Relaxed crystal structures

SmPN2 (Pmmn), relaxed in r2SCAN:
{"group": "Pmmn", "origin": 2, "cell": {"a": 3.712, "b": 5.785, "c": 6.204}, "sites": [["Sm", "2a", 0.25, 0.25, 0.1515], ["P", "2a", 0.25, 0.25, 0.6582], ["N", "4e", 0.25, 0.0206, 0.8003]]}

SiP (P63/mmc), relaxed in r2SCAN:
{"group": "P6_3/mmc", "cell": {"a": 3.518, "c": 16.017}, "sites": [["Si", "4f", "1/3", "2/3", 0.1762], ["P", "4f", "1/3", "2/3", 0.6139]]}

SiP (P-3m1), relaxed in r2SCAN:
{"group": "P-3m1", "cell": {"a": 3.533, "c": 8.038}, "sites": [["Si", "2c", 0, 0, 0.1452], ["P", "2d", "1/3", "2/3", 0.2677]]}

SiP (P42/m), relaxed in r2SCAN:
{"group": "P4_2/m", "cell": {"a": 6.914, "c": 3.529}, "sites": [["Si", "4j", 0.3299, 0.9778, 0], ["P", "4j", 0.2177, 0.2859, 0]]}

GeP (P42/m), relaxed in r2SCAN:
{"group": "P4_2/m", "cell": {"a": 7.141, "c": 3.633}, "sites": [["Ge", "4j", 0.3276, 0.9776, 0], ["P", "4j", 0.2224, 0.2891, 0]]}

SiP (I4/m), relaxed in r2SCAN:
{"group": "I4/m", "cell": {"a": 13.893, "c": 3.523}, "sites": [["Si", "8h", 0.2522, 0.1109, 0], ["Si", "8h", 0.3821, 0.2205, 0], ["P", "8h", 0.3321, 0.9681, 0], ["P", "8h", 0.3497, 0.3804, 0]]}

SiP (Pm), relaxed in r2SCAN:
{"group": "Pm", "cell": {"a": 7.091, "b": 3.517, "c": 7.691, "beta": 113}, "sites": [["Si", "1a", 0, 0, 0], ["Si", "1a", 0.2896, 0, 0.9272], ["Si", "1b", 0.3914, 0.5, 0.3156], ["Si", "1b", 0.5304, 0.5, 0.6542], ["P", "1a", 0.5349, 0, 0.2221], ["P", "1b", 0.035, 0.5, 0.1957], ["P", "1b", 0.2575, 0.5, 0.737], ["P", "1a", 0.7413, 0, 0.7125]]}

SiP (C2/m), relaxed in r2SCAN:
{"group": "C2/m", "cell": {"a": 19.882, "b": 3.538, "c": 7.015, "beta": 91.14}, "sites": [["Si", "4i", 0.3221, 0, 0.328], ["Si", "4i", 0.3326, 0, 0.6622], ["Si", "4i", 0.0589, 0, 0.9748], ["P", "4i", 0.2314, 0, 0.8044], ["P", "4i", 0.4294, 0, 0.2208], ["P", "4i", 0.1003, 0, 0.2801]]}

SiP (Cm), relaxed in r2SCAN:
{"group": "Cm", "cell": {"a": 13.844, "b": 3.523, "c": 7.179, "beta": 93.55}, "sites": [["Si", "2a", 0, 0, 0], ["Si", "2a", 0.144, 0, 0.8374], ["Si", "2a", 0.8679, 0, 0.7784], ["Si", "2a", 0.513, 0, 0.4681], ["P", "2a", 0.1124, 0, 0.5202], ["P", "2a", 0.3634, 0, 0.583], ["P", "2a", 0.7325, 0, 0.9461], ["P", "2a", 0.4542, 0, 0.1658]]}

SiP (P2/m), relaxed in r2SCAN:
{"group": "P2/m", "cell": {"a": 12.95, "b": 3.542, "c": 7.173, "beta": 91.76}, "sites": [["Si", "2m", 0.2305, 0, 0.3272], ["Si", "2n", 0.0076, 0.5, 0.6611], ["Si", "2m", 0.2462, 0, 0.6553], ["Si", "2n", 0.4092, 0.5, 0.0215], ["P", "2m", 0.3925, 0, 0.213], ["P", "2n", 0.1469, 0.5, 0.1997], ["P", "2m", 0.0908, 0, 0.7916], ["P", "2n", 0.3483, 0.5, 0.7187]]}

SiP (P42/m), relaxed in r2SCAN:
{"group": "P4_2/m", "cell": {"a": 12.893, "c": 3.525}, "sites": [["Si", "4j", 0.3907, 0.7711, 0], ["Si", "4j", 0.9937, 0.4092, 0], ["Si", "4j", 0.4272, 0.2406, 0], ["P", "4j", 0.3453, 0.601, 0], ["P", "4j", 0.1454, 0.3195, 0], ["P", "4j", 0.3374, 0.0902, 0]]}
